Relaxed structures: P-6m2 MoP(10-11) on P-4m2 AlInAs2(100) [zincblende (110)]

7 cells of MoP(10-11) on 4 of AlInAs2(100), with [10-1-2] along [010]; the film is strained by +4.4% and −2.2% in the plane and −0.3% along its normal. The learned potential PET-MAD placed the film on the substrate, for up to three pairs of terminations. DFT then relaxed up to 6 Å on each side of the interface, with the rest of the substrate held and the rest of the film rigid, and the same atoms of each slab alone.

The interface (24 Al, 48 As, 24 In, 42 Mo and 42 P atoms), relaxed in r2SCAN+rVV10:
180
Lattice="-8.2796 0 0 -4.1398 -11.7964 0 0 0 50.4" pbc="T T F"
As -10.351 -7.72 7.393
As -6.212 -7.72 7.393
As -6.212 -1.822 7.393
As -2.072 -1.822 7.393
In -8.281 -6.338 8.047
In -4.142 -6.338 8.047
In -8.281 -0.44 8.047
In -4.142 -0.44 8.047
As -8.278 -10.197 9.639
As -4.139 -10.197 9.639
Al -10.348 -8.849 9.574
Al -6.208 -8.849 9.574
As -8.278 -4.299 9.639
As -4.139 -4.299 9.639
Al -6.208 -2.951 9.574
Al -2.068 -2.951 9.574
As -10.346 -7.53 11.696
As -6.206 -7.53 11.696
In -8.275 -5.912 11.735
In -4.136 -5.912 11.735
As -6.206 -1.631 11.696
As -2.066 -1.631 11.696
In -8.275 -0.014 11.735
In -4.136 -0.014 11.735
As -8.28 -10.195 13.78
As -4.14 -10.195 13.78
Al -10.35 -8.847 13.78
Al -6.21 -8.847 13.78
As -8.28 -4.297 13.78
As -4.14 -4.297 13.78
Al -6.21 -2.949 13.78
Al -2.07 -2.949 13.78
As -10.35 -7.499 15.85
As -6.21 -7.499 15.85
In -8.28 -5.898 15.85
In -4.14 -5.898 15.85
As -6.21 -1.601 15.85
As -2.07 -1.601 15.85
In -4.14 0 15.85
In 0 0 15.85
As -8.28 -10.195 17.92
As -4.14 -10.195 17.92
Al -10.35 -8.847 17.92
Al -6.21 -8.847 17.92
As -8.28 -4.297 17.92
As -4.14 -4.297 17.92
Al -6.21 -2.949 17.92
Al -2.07 -2.949 17.92
As -10.35 -7.499 19.99
As -6.21 -7.499 19.99
In -8.28 -5.898 19.99
In -4.14 -5.898 19.99
As -6.21 -1.601 19.99
As -2.07 -1.601 19.99
In -4.14 0 19.99
In 0 0 19.99
As -8.28 -10.195 22.059
As -4.14 -10.195 22.059
Al -10.35 -8.847 22.059
Al -6.21 -8.847 22.059
As -8.28 -4.297 22.059
As -4.14 -4.297 22.059
Al -6.21 -2.949 22.059
Al -2.07 -2.949 22.059
As -10.35 -7.499 24.129
As -6.21 -7.499 24.129
In -8.28 -5.898 24.129
In -4.14 -5.898 24.129
As -6.21 -1.601 24.129
As -2.07 -1.601 24.129
In -4.14 0 24.129
In 0 0 24.129
As -8.275 -10.123 26.118
As -4.136 -10.247 26.239
Al -10.369 -8.839 26.236
Al -6.193 -8.832 26.2
As -8.29 -4.263 26.213
As -4.136 -4.291 26.174
Al -6.195 -2.94 26.208
Al -2.082 -2.947 26.215
In -8.177 -11.747 28.095
In -4.132 -6.06 28.063
As -6.372 -7.365 28.177
In -8.24 -0.253 28.219
As -6.014 -1.631 28.282
As -10.307 -7.564 28.376
In -8.425 -5.719 28.393
As -2.119 -1.693 28.357
As -4.271 -10.124 29.908
Al -6.269 -8.723 30.201
Al -5.749 -3.099 30.292
As -8.167 -10.378 30.375
As -8.051 -3.884 30.363
As -3.899 -5.213 30.505
Al -10.676 -8.591 30.684
Al -2.388 -1.986 30.864
Mo -8.238 -8.646 32.326
Mo -4.093 -3.505 32.341
Mo -8.264 -1.966 32.333
Mo -4.062 -0.207 32.345
Mo -4.057 -10.26 32.395
Mo -4.062 -6.889 32.359
Mo -8.23 -5.328 32.417
P -9.947 -6.974 32.527
P -5.847 -1.868 32.546
P -1.627 -0.237 32.485
P -5.79 -8.574 32.641
P -5.872 -5.259 32.605
P -9.987 -10.304 32.674
P -1.693 -3.621 32.668
Mo -6.482 -10.34 34.36
Mo -10.629 -8.622 34.397
Mo -6.48 -6.939 34.384
Mo -2.337 -5.297 34.411
Mo -6.48 -3.578 34.376
Mo -2.352 -1.872 34.362
Mo -6.502 -0.214 34.372
P -8.242 -1.899 34.743
P -4.105 -10.314 34.81
P -8.23 -8.638 34.759
P -4.09 -6.937 34.783
P -8.228 -5.247 34.798
P -4.089 -3.573 34.777
P -4.103 -0.2 34.751
Mo -8.834 -10.321 36.46
Mo -4.687 -8.629 36.485
Mo -8.827 -6.941 36.474
Mo -4.693 -5.254 36.47
Mo -8.831 -3.567 36.468
Mo -4.688 -1.883 36.474
Mo -0.555 -0.209 36.469
P -6.447 -10.317 36.814
P -10.578 -8.628 36.838
P -6.44 -6.945 36.832
P -2.3 -5.256 36.833
P -6.438 -3.564 36.824
P -2.304 -1.886 36.818
P -6.447 -0.205 36.826
Mo -11.162 -10.312 38.55
Mo -7.022 -8.627 38.55
Mo -2.882 -6.942 38.55
Mo -7.022 -5.256 38.55
Mo -2.882 -3.571 38.55
Mo -7.022 -1.886 38.55
Mo -2.882 -0.201 38.55
P -8.777 -10.31 38.917
P -4.637 -8.625 38.917
P -8.777 -6.94 38.917
P -4.637 -5.255 38.917
P -8.777 -3.57 38.917
P -4.637 -1.884 38.917
P -0.497 -0.199 38.917
Mo -5.23 -10.311 40.624
Mo -9.37 -8.626 40.624
Mo -5.23 -6.941 40.624
Mo -9.37 -5.256 40.624
Mo -5.23 -3.571 40.624
Mo -1.09 -1.885 40.624
Mo -5.23 -0.2 40.624
P -11.139 -10.309 41.01
P -6.999 -8.624 41.01
P -2.859 -6.939 41.01
P -6.999 -5.254 41.01
P -2.859 -3.568 41.01
P -6.999 -1.883 41.01
P -2.859 -0.198 41.01
Mo -7.611 -10.309 42.61
Mo -3.471 -8.623 42.61
Mo -7.611 -6.938 42.61
Mo -3.471 -5.253 42.61
Mo -7.611 -3.568 42.61
Mo -3.471 -1.883 42.61
Mo -7.611 -0.197 42.61
P -5.208 -10.31 43.123
P -9.348 -8.624 43.123
P -5.208 -6.939 43.123
P -9.348 -5.254 43.123
P -5.208 -3.569 43.123
P -1.068 -1.884 43.123
P -5.208 -0.199 43.123

The strained slab of P-6m2 MoP(10-11) alone (42 Mo and 42 P atoms), relaxed in r2SCAN+rVV10:
84
Lattice="-8.2796 0 0 -4.1398 -11.7964 0 0 0 24" pbc="T T F"
Mo -4.098 -10.224 6.64
Mo -8.238 -8.539 6.64
Mo -4.098 -6.854 6.64
Mo -8.238 -5.168 6.64
Mo -4.098 -3.483 6.64
Mo -8.238 -1.798 6.64
Mo -4.098 -0.113 6.64
P -9.939 -10.224 6.735
P -5.799 -8.539 6.735
P -9.939 -6.854 6.734
P -5.799 -5.169 6.734
P -1.659 -3.483 6.735
P -5.799 -1.798 6.734
P -1.659 -0.113 6.734
Mo -6.5 -10.227 8.599
Mo -10.639 -8.542 8.599
Mo -6.5 -6.857 8.599
Mo -2.36 -5.172 8.599
Mo -6.5 -3.486 8.599
Mo -2.36 -1.801 8.599
Mo -6.5 -0.116 8.599
P -4.1 -10.224 8.966
P -8.24 -8.539 8.966
P -4.1 -6.854 8.966
P -8.24 -5.169 8.966
P -4.1 -3.483 8.966
P -8.24 -1.798 8.966
P -4.1 -0.113 8.966
Mo -8.864 -10.221 10.673
Mo -4.724 -8.536 10.673
Mo -8.864 -6.851 10.673
Mo -4.724 -5.166 10.673
Mo -8.864 -3.48 10.673
Mo -4.724 -1.795 10.673
Mo -0.584 -0.11 10.673
P -6.473 -10.222 11.03
P -10.613 -8.537 11.03
P -6.473 -6.851 11.03
P -2.333 -5.166 11.03
P -6.473 -3.481 11.03
P -2.333 -1.796 11.03
P -6.473 -0.111 11.03
Mo -11.208 -10.22 12.752
Mo -7.068 -8.535 12.752
Mo -2.929 -6.85 12.752
Mo -7.068 -5.165 12.752
Mo -2.929 -3.48 12.752
Mo -7.068 -1.795 12.752
Mo -2.929 -0.109 12.752
P -8.823 -10.219 13.12
P -4.684 -8.534 13.12
P -8.823 -6.848 13.12
P -4.684 -5.163 13.12
P -8.823 -3.478 13.12
P -4.684 -1.793 13.12
P -0.544 -0.108 13.12
Mo -5.277 -10.22 14.827
Mo -9.416 -8.535 14.827
Mo -5.277 -6.849 14.827
Mo -9.416 -5.164 14.827
Mo -5.277 -3.479 14.827
Mo -1.137 -1.794 14.827
Mo -5.277 -0.109 14.827
P -11.185 -10.218 15.212
P -7.045 -8.533 15.212
P -2.905 -6.847 15.212
P -7.045 -5.162 15.212
P -2.905 -3.477 15.212
P -7.045 -1.792 15.212
P -2.905 -0.107 15.212
Mo -7.657 -10.217 16.812
Mo -3.518 -8.532 16.812
Mo -7.657 -6.847 16.812
Mo -3.518 -5.162 16.812
Mo -7.657 -3.476 16.812
Mo -3.518 -1.791 16.812
Mo -7.657 -0.106 16.812
P -5.254 -10.218 17.325
P -9.394 -8.533 17.325
P -5.254 -6.848 17.325
P -9.394 -5.163 17.325
P -5.254 -3.477 17.325
P -1.114 -1.792 17.325
P -5.254 -0.107 17.325

The interface (24 Al, 48 As, 24 In, 42 Mo and 42 P atoms), relaxed in r2SCAN+rVV10:
180
Lattice="-8.2796 0 0 -4.1398 -11.7964 0 0 0 50.4" pbc="T T F"
As -8.284 -10.325 7.261
As -4.144 -10.325 7.261
As -8.284 -4.427 7.261
As -4.144 -4.427 7.261
Al -10.353 -9.241 8.004
Al -6.213 -9.241 8.004
Al -6.213 -3.343 8.004
Al -2.074 -3.343 8.004
In -8.278 -11.762 9.492
In -4.138 -11.762 9.492
In -8.278 -5.864 9.492
In -4.138 -5.864 9.492
As -10.349 -7.475 9.671
As -6.209 -7.475 9.671
As -6.209 -1.577 9.671
As -2.07 -1.577 9.671
As -8.28 -10.22 11.658
As -4.14 -10.22 11.658
Al -10.35 -8.864 11.713
Al -6.21 -8.864 11.713
As -8.28 -4.322 11.658
As -4.14 -4.322 11.658
Al -6.21 -2.966 11.713
Al -2.07 -2.966 11.713
As -10.35 -7.499 13.756
As -6.21 -7.499 13.756
In -8.28 -5.898 13.756
In -4.14 -5.898 13.756
As -6.21 -1.601 13.756
As -2.07 -1.601 13.756
In -4.14 0 13.756
In 0 0 13.756
As -8.28 -10.195 15.826
As -4.14 -10.195 15.826
Al -10.35 -8.847 15.826
Al -6.21 -8.847 15.826
As -8.28 -4.297 15.826
As -4.14 -4.297 15.826
Al -6.21 -2.949 15.826
Al -2.07 -2.949 15.826
As -10.35 -7.499 17.896
As -6.21 -7.499 17.896
In -8.28 -5.898 17.896
In -4.14 -5.898 17.896
As -6.21 -1.601 17.896
As -2.07 -1.601 17.896
In -4.14 0 17.896
In 0 0 17.896
As -8.28 -10.195 19.966
As -4.14 -10.195 19.966
Al -10.35 -8.847 19.966
Al -6.21 -8.847 19.966
As -8.28 -4.297 19.966
As -4.14 -4.297 19.966
Al -6.21 -2.949 19.966
Al -2.07 -2.949 19.966
As -10.35 -7.499 22.036
As -6.21 -7.499 22.036
In -8.28 -5.898 22.036
In -4.14 -5.898 22.036
As -6.21 -1.601 22.036
As -2.07 -1.601 22.036
In -4.14 0 22.036
In 0 0 22.036
As -8.28 -10.195 24.106
As -4.14 -10.195 24.106
Al -10.35 -8.847 24.106
Al -6.21 -8.847 24.106
As -8.28 -4.297 24.106
As -4.14 -4.297 24.106
Al -6.21 -2.949 24.106
Al -2.07 -2.949 24.106
As -6.217 -1.503 26.097
In -0.051 -0.026 26.126
As -10.331 -7.539 26.195
As -6.211 -7.503 26.16
In -8.27 -5.928 26.159
In -4.134 -5.946 26.178
As -2.116 -1.573 26.163
In -8.286 -11.68 26.264
As -4.21 -4.15 28.101
Al -2.007 -3.067 28.106
As -4.215 -10.235 28.173
Al -6.263 -2.786 28.156
Al -10.45 -8.882 28.302
Al -6.184 -8.76 28.273
As -8.206 -4.397 28.273
As -8.249 -10.12 28.41
As -2.979 -7.322 30.008
As -6.24 -1.323 30.247
In -3.792 -0.282 30.188
As -5.525 -7.656 30.44
In -8.637 -5.774 30.548
As -1.756 -2.502 30.494
In -4.469 -11.15 30.591
In -4.489 -4.354 30.664
Mo -10.219 -7.588 32.309
Mo -10.268 -11.103 32.391
Mo -6.062 -9.297 32.396
Mo -6.068 -5.955 32.393
Mo -1.944 -4.167 32.422
Mo -6.079 -2.603 32.449
Mo -1.974 -0.836 32.385
P -3.63 -9.354 32.559
P -7.857 -7.632 32.574
P -7.859 -10.967 32.659
P -3.638 -5.906 32.72
P -7.808 -4.264 32.661
P -3.734 -2.531 32.745
P -7.859 -0.936 32.761
Mo -4.367 -10.977 34.419
Mo -8.515 -9.307 34.391
Mo -4.347 -7.656 34.395
Mo -8.489 -5.948 34.394
Mo -4.342 -4.249 34.449
Mo -4.354 -0.873 34.438
Mo -8.481 -2.59 34.47
P -10.258 -10.993 34.791
P -6.121 -9.301 34.796
P -10.258 -7.62 34.779
P -6.098 -5.952 34.804
P -1.953 -4.255 34.843
P -1.964 -0.878 34.836
P -6.105 -2.566 34.863
Mo -6.694 -10.98 36.521
Mo -10.835 -9.3 36.505
Mo -6.696 -7.628 36.501
Mo -2.547 -5.953 36.517
Mo -6.691 -4.261 36.525
Mo -2.551 -2.566 36.525
Mo -6.694 -0.872 36.518
P -4.306 -10.984 36.87
P -8.454 -9.305 36.859
P -4.308 -7.626 36.853
P -8.444 -5.943 36.862
P -4.298 -4.258 36.883
P -8.436 -2.567 36.889
P -4.301 -0.873 36.877
Mo -9.022 -10.991 38.595
Mo -4.883 -9.306 38.595
Mo -9.022 -7.621 38.595
Mo -4.883 -5.936 38.595
Mo -9.022 -4.251 38.595
Mo -4.882 -2.565 38.595
Mo -0.743 -0.88 38.595
P -6.638 -10.99 38.962
P -10.777 -9.305 38.962
P -6.638 -7.619 38.962
P -2.498 -5.934 38.962
P -6.638 -4.249 38.962
P -2.498 -2.564 38.962
P -6.638 -0.879 38.962
Mo -11.37 -10.991 40.669
Mo -7.23 -9.306 40.669
Mo -3.091 -7.62 40.669
Mo -7.23 -5.935 40.669
Mo -3.091 -4.25 40.669
Mo -7.23 -2.565 40.669
Mo -3.091 -0.88 40.669
P -8.999 -10.989 41.055
P -4.859 -9.304 41.055
P -8.999 -7.618 41.055
P -4.859 -5.933 41.055
P -8.999 -4.248 41.055
P -4.859 -2.563 41.055
P -0.72 -0.878 41.055
Mo -5.471 -10.988 42.655
Mo -9.611 -9.303 42.655
Mo -5.471 -7.618 42.655
Mo -9.611 -5.932 42.655
Mo -5.471 -4.247 42.655
Mo -1.332 -2.562 42.655
Mo -5.472 -0.877 42.655
P -11.348 -10.989 43.167
P -7.208 -9.304 43.167
P -3.068 -7.619 43.167
P -7.208 -5.934 43.167
P -3.068 -4.248 43.167
P -7.208 -2.563 43.167
P -3.068 -0.878 43.167
